Relaxed surfaces of MoOsB2 (Imm2)

Miller indices refer to the conventional cell with roughly a = 2.9 Å, b = 5.9 Å, c = 5.1 Å. A slab's termination, or an adsorbate's site, needn't be the most stable one. Unless it was free, the lattice is the bulk crystal's, which may come from another functional.

A (110) slab (24 B, 12 Mo and 12 Os atoms), relaxed in PBEsol:
48
Lattice="5.0433 0 0 0 6.5367 0 0 0 29.9402" pbc="T T F"
Mo 0.008 1.334 7.622
B 1.742 2.644 8.334
Os 2.422 0.634 8.603
Os 5.017 3.744 8.637
B 4.086 5.776 8.808
B 0.781 5.815 8.878
B 3.311 2.528 9.046
Mo 2.427 4.454 9.683
Mo 4.928 1.194 9.971
B 0.763 3.233 10.535
B 3.261 6.425 10.463
Os 2.446 1.831 11.122
Os 4.968 5.128 11.135
B 3.264 3.758 11.726
B 0.819 0.484 11.854
Mo 4.931 2.481 12.438
Mo 2.439 5.711 12.393
B 3.267 1.175 13.032
B 0.758 4.45 13.027
Os 2.437 3.088 13.671
Os 4.964 6.357 13.694
B 3.282 4.993 14.34
B 0.759 1.728 14.363
Mo 2.421 0.436 14.971
Mo 4.942 3.715 14.969
B 3.281 2.423 15.577
B 0.76 5.694 15.6
Os 2.442 4.331 16.247
Os 4.958 1.063 16.269
B 0.746 2.976 16.908
B 3.279 6.237 16.913
Mo 2.409 1.669 17.502
Mo 4.96 4.976 17.548
B 3.34 3.667 18.086
B 0.742 0.393 18.215
Os 4.968 2.319 18.818
Os 2.446 5.56 18.805
B 3.285 0.918 19.406
B 0.739 4.263 19.477
Mo 2.406 2.957 19.969
Mo 4.948 6.234 20.257
B 0.79 1.623 20.894
B 1.564 4.911 21.132
B 3.303 4.873 21.062
Os 2.495 0.407 21.303
Os 4.943 3.517 21.337
B 4.264 1.507 21.606
Mo 2.53 2.817 22.319

A (110) slab (12 B, 6 Mo and 6 Os atoms), relaxed in PBEsol with the first 10 atoms held:
24
Lattice="4.1281 0 0 -1.0473 3.993 0 0 0 29.3185" pbc="T T F"
B 0.129 0.972 11.788
Mo 2.159 1.497 12.41
B 1.12 3.392 13.032
Os -0.906 3.887 13.69
B 3.278 1.727 14.348
Mo 1.18 2.252 14.97
B 1.188 0.155 15.592
Os 3.291 0.649 16.25
B 2.299 2.483 16.908
Mo 0.201 3.008 17.53
Mo 3.977 0.053 7.449
B 3.164 2.011 7.954
Os 1.127 2.382 8.581
B 1.127 0.206 9.154
Mo 3.148 0.747 9.828
B 2.093 2.64 10.493
Os 0.071 3.135 11.126
B 0.203 0.886 18.17
Os 2.312 1.428 18.802
B 1.304 3.249 19.426
Mo -0.789 3.818 20.173
B 2.315 0.315 21.022
B 3.371 1.68 20.965
Os 1.273 2.182 21.202

A (001) slab (12 B, 6 Mo and 6 Os atoms), relaxed in PBEsol with the first 8 atoms held:
24
Lattice="2.843 0 0 0 5.886 0 0 0 28.054" pbc="T T F"
Mo 0 0 12.333
Os 0 2.943 12.353
B 1.422 1.513 13.199
B 1.422 4.373 13.199
Os 1.422 0 14.875
Mo 1.422 2.943 14.855
B 0 1.43 15.721
B 0 4.456 15.721
Mo 0 0 7.307
Os 0 2.943 7.482
B 1.422 1.479 8.15
B 1.422 4.407 8.15
Os 1.422 0 9.815
Mo 1.422 2.943 9.823
B 0 1.43 10.682
B 0 4.456 10.682
Mo 0 0 17.373
Os 0 2.943 17.397
B 1.422 1.532 18.228
B 1.422 4.354 18.228
Os 1.422 0 19.851
Mo 1.422 2.943 19.966
B 0 1.386 20.534
B 0 4.5 20.534

A (101) slab (12 B, 6 Mo and 6 Os atoms), relaxed in PBEsol with the first 8 atoms held:
24
Lattice="4.1281 0 0 -0.0683 4.1275 0 0 0 27.7861" pbc="T T F"
B 2.099 0.095 12.243
B 0.06 2.1 12.243
Os 0.073 0.075 13.066
Mo 2.091 2.126 13.056
B 3.209 1.105 14.72
B 1.051 3.227 14.72
Mo 1.112 1.131 15.533
Os 3.154 3.207 15.543
B 2.085 0.018 7.572
B -0.016 2.085 7.572
Mo 0.016 0.016 8.114
Os 2.059 2.093 8.107
B 3.09 1.078 9.786
B 1.027 3.107 9.786
Os 1.054 1.072 10.589
Mo 3.073 3.124 10.578
B 2.229 0.109 17.189
B 0.072 2.23 17.189
Mo 0.128 0.13 18.032
Os 2.176 2.213 18.02
B 3.203 1.231 19.706
B 1.178 3.223 19.706
Os 1.159 1.178 20.335
Mo 3.21 3.264 20.469

A (011) slab (16 B, 8 Mo and 8 Os atoms), relaxed in PBEsol with the first 12 atoms held:
32
Lattice="4.1281 0 0 -1.958 5.3383 0 0 0 29.8991" pbc="T T F"
B 0.071 1.54 13.089
B -0.908 4.209 13.089
Os 2.097 0.769 13.377
Os 1.118 3.438 13.377
B 2.11 2.288 14.95
B 1.131 4.957 14.95
Mo 0.079 1.543 15.277
Mo -0.9 4.212 15.277
B 1.119 0.41 16.919
B 0.14 3.079 16.919
Os 2.165 2.308 17.207
Os 1.186 4.977 17.207
Mo 3.003 1.181 7.619
Mo 2.092 3.735 7.738
B 1.02 0.326 7.808
B 4.068 0.047 9.231
B -0.962 2.649 9.218
Os 0.105 4.58 9.535
Os 1.097 1.916 9.573
B 2.042 0.746 11.131
B 1.06 3.426 11.141
Mo 0.011 0.004 11.45
Mo -0.967 2.673 11.452
B 3.171 1.163 18.788
B 2.187 3.835 18.798
Mo 1.123 0.408 19.129
Mo 0.14 3.081 19.092
Os 3.243 1.17 20.872
B 1.226 1.882 20.922
Os 2.182 3.82 20.912
B 0.154 4.699 20.962
B 0.073 3.072 21.421

A (121) slab (28 B, 14 Mo and 14 Os atoms), relaxed in PBEsol with the first 24 atoms held:
56
Lattice="5.7895 0 0 -2.7922 7.6928 0 0 0 27.8986" pbc="T T F"
B 4.353 1.687 11.134
B 0.062 5.534 11.134
Os -0.002 2.251 12.684
Mo 2.91 2.257 12.677
Mo -1.381 6.104 12.677
Os 1.496 6.097 12.684
B 2.854 0.028 12.975
B 5.749 0.092 13.029
B 1.458 3.939 13.029
B 4.353 3.875 12.975
Os 1.394 0.656 14.579
Mo 4.306 0.663 14.572
Mo 0.015 4.509 14.572
Os 2.893 4.503 14.579
B -0.041 2.28 14.87
B 2.854 2.344 14.924
B 1.458 6.126 14.87
B -1.437 6.191 14.924
Mo 1.411 2.914 16.466
Os 4.289 2.908 16.474
Os -0.002 6.755 16.474
Mo 2.91 6.761 16.466
B 1.355 0.685 16.765
B 2.854 4.532 16.765
B 0.022 0.038 8.523
B 4.336 3.919 8.513
Mo 4.304 1.652 8.924
B 2.794 3.347 8.939
Mo 0.144 5.432 8.947
Os 1.438 1.628 9.028
Os 3.013 5.548 9.042
B 0 3.201 9.109
B -1.273 7.118 9.141
B 1.561 7.123 9.138
Mo 1.502 3.865 10.734
Mo 0.014 0.004 10.841
Os 2.898 0.013 10.78
Os -1.397 3.858 10.822
B 1.454 1.627 11.091
B 2.951 5.463 11.113
B 4.246 0.756 16.795
B -0.043 4.602 16.795
Os -0.111 1.271 18.367
Mo 2.821 1.278 18.399
Mo -1.467 5.124 18.401
Os 1.389 5.119 18.367
B 4.274 2.909 18.687
B 1.319 2.998 18.719
B -0.015 6.755 18.686
B 2.818 6.844 18.72
B 1.302 1.877 20.145
Os 2.857 3.553 20.114
B 2.801 5.722 20.144
Os -1.431 7.401 20.112
Mo -0.188 3.623 20.175
Mo 1.312 7.469 20.175

A (112) slab (14 B, 7 Mo and 7 Os atoms), relaxed in PBEsol with the first 12 atoms held:
28
Lattice="4.1281 0 0 -0.9108 5.6901 0 0 0 26.4234" pbc="T T F"
Os 1.052 0.115 10.883
B 0.129 3.624 11.024
Mo 2.159 3.954 11.767
B 2.099 1.713 11.947
Os 0.073 2.089 12.68
B -0.85 5.598 12.82
Mo 2.091 0.238 13.564
B 1.12 3.687 13.744
Os 3.222 4.063 14.476
B 3.209 1.882 14.617
Mo 1.112 2.212 15.36
B 0.141 5.661 15.54
Os 2.154 1.681 7.479
B 1.117 5.355 7.59
Mo 4.083 0.027 8.178
B 3.157 3.472 8.35
Os 1.126 3.831 9.083
B 1.099 1.637 9.234
Mo 3.157 1.972 9.953
B 2.179 5.421 10.149
Os 3.143 0.398 16.263
B 2.186 3.884 16.376
B 0.035 2.033 17.339
Mo 0.107 4.249 17.256
Os 2.118 2.345 17.916
B 2.211 4.538 18.17
B 2.087 0.203 18.311
Mo 0.019 0.665 18.905

A (013) slab (28 B, 14 Mo and 14 Os atoms), relaxed in PBEsol with the first 20 atoms held:
56
Lattice="5.6861 0 0 1.4215 9.1821 0 0 0 25.4846" pbc="T T F"
B 1.422 6.882 10.944
B 4.265 6.882 10.944
Mo 1.422 2.142 11.312
Mo 4.265 2.142 11.312
B 2.843 0.449 11.729
B 5.686 0.449 11.729
Os 1.422 4.966 12.139
Os 4.265 4.966 12.139
B 2.843 3.36 12.56
B 5.686 3.36 12.56
Mo 1.422 7.802 12.928
Mo 4.265 7.802 12.928
B 2.843 6.109 13.345
B 5.686 6.109 13.345
Os 2.843 1.444 13.756
Os 5.686 1.444 13.756
B 2.843 9.019 14.176
B 5.686 9.019 14.176
Mo 2.843 4.279 14.545
Mo 5.686 4.279 14.545
Os 4.243 6.321 7.492
Os 1.451 6.37 7.527
B 5.749 4.75 7.649
Mo 2.855 0.103 8.096
Mo 7.083 9.116 8.065
B 4.171 4.353 8.298
B 5.634 7.529 8.47
B 2.921 7.595 8.534
Os 5.704 2.862 8.93
Os 2.864 2.769 9.006
B 1.365 1.191 9.269
B 4.315 1.207 9.321
Mo 2.825 5.685 9.65
Mo 5.702 5.681 9.72
B 1.444 3.973 10.119
B 4.271 3.989 10.136
Os 2.841 8.503 10.506
Os 5.691 8.496 10.499
B 1.422 2.567 14.954
B 4.266 2.565 14.955
Os 2.843 7.107 15.319
Os 5.685 7.106 15.32
B 1.422 5.526 15.779
B 4.264 5.527 15.78
Mo 1.421 0.73 16.228
Mo 4.264 0.73 16.23
B 1.421 8.222 16.465
B 4.264 8.223 16.468
Os 1.421 3.649 16.934
Os 4.264 3.649 16.935
B 2.842 2.117 17.122
B 5.686 2.117 17.124
Mo 1.421 6.435 17.743
Mo 4.264 6.435 17.744
B 2.842 4.838 17.957
B 5.685 4.837 17.958
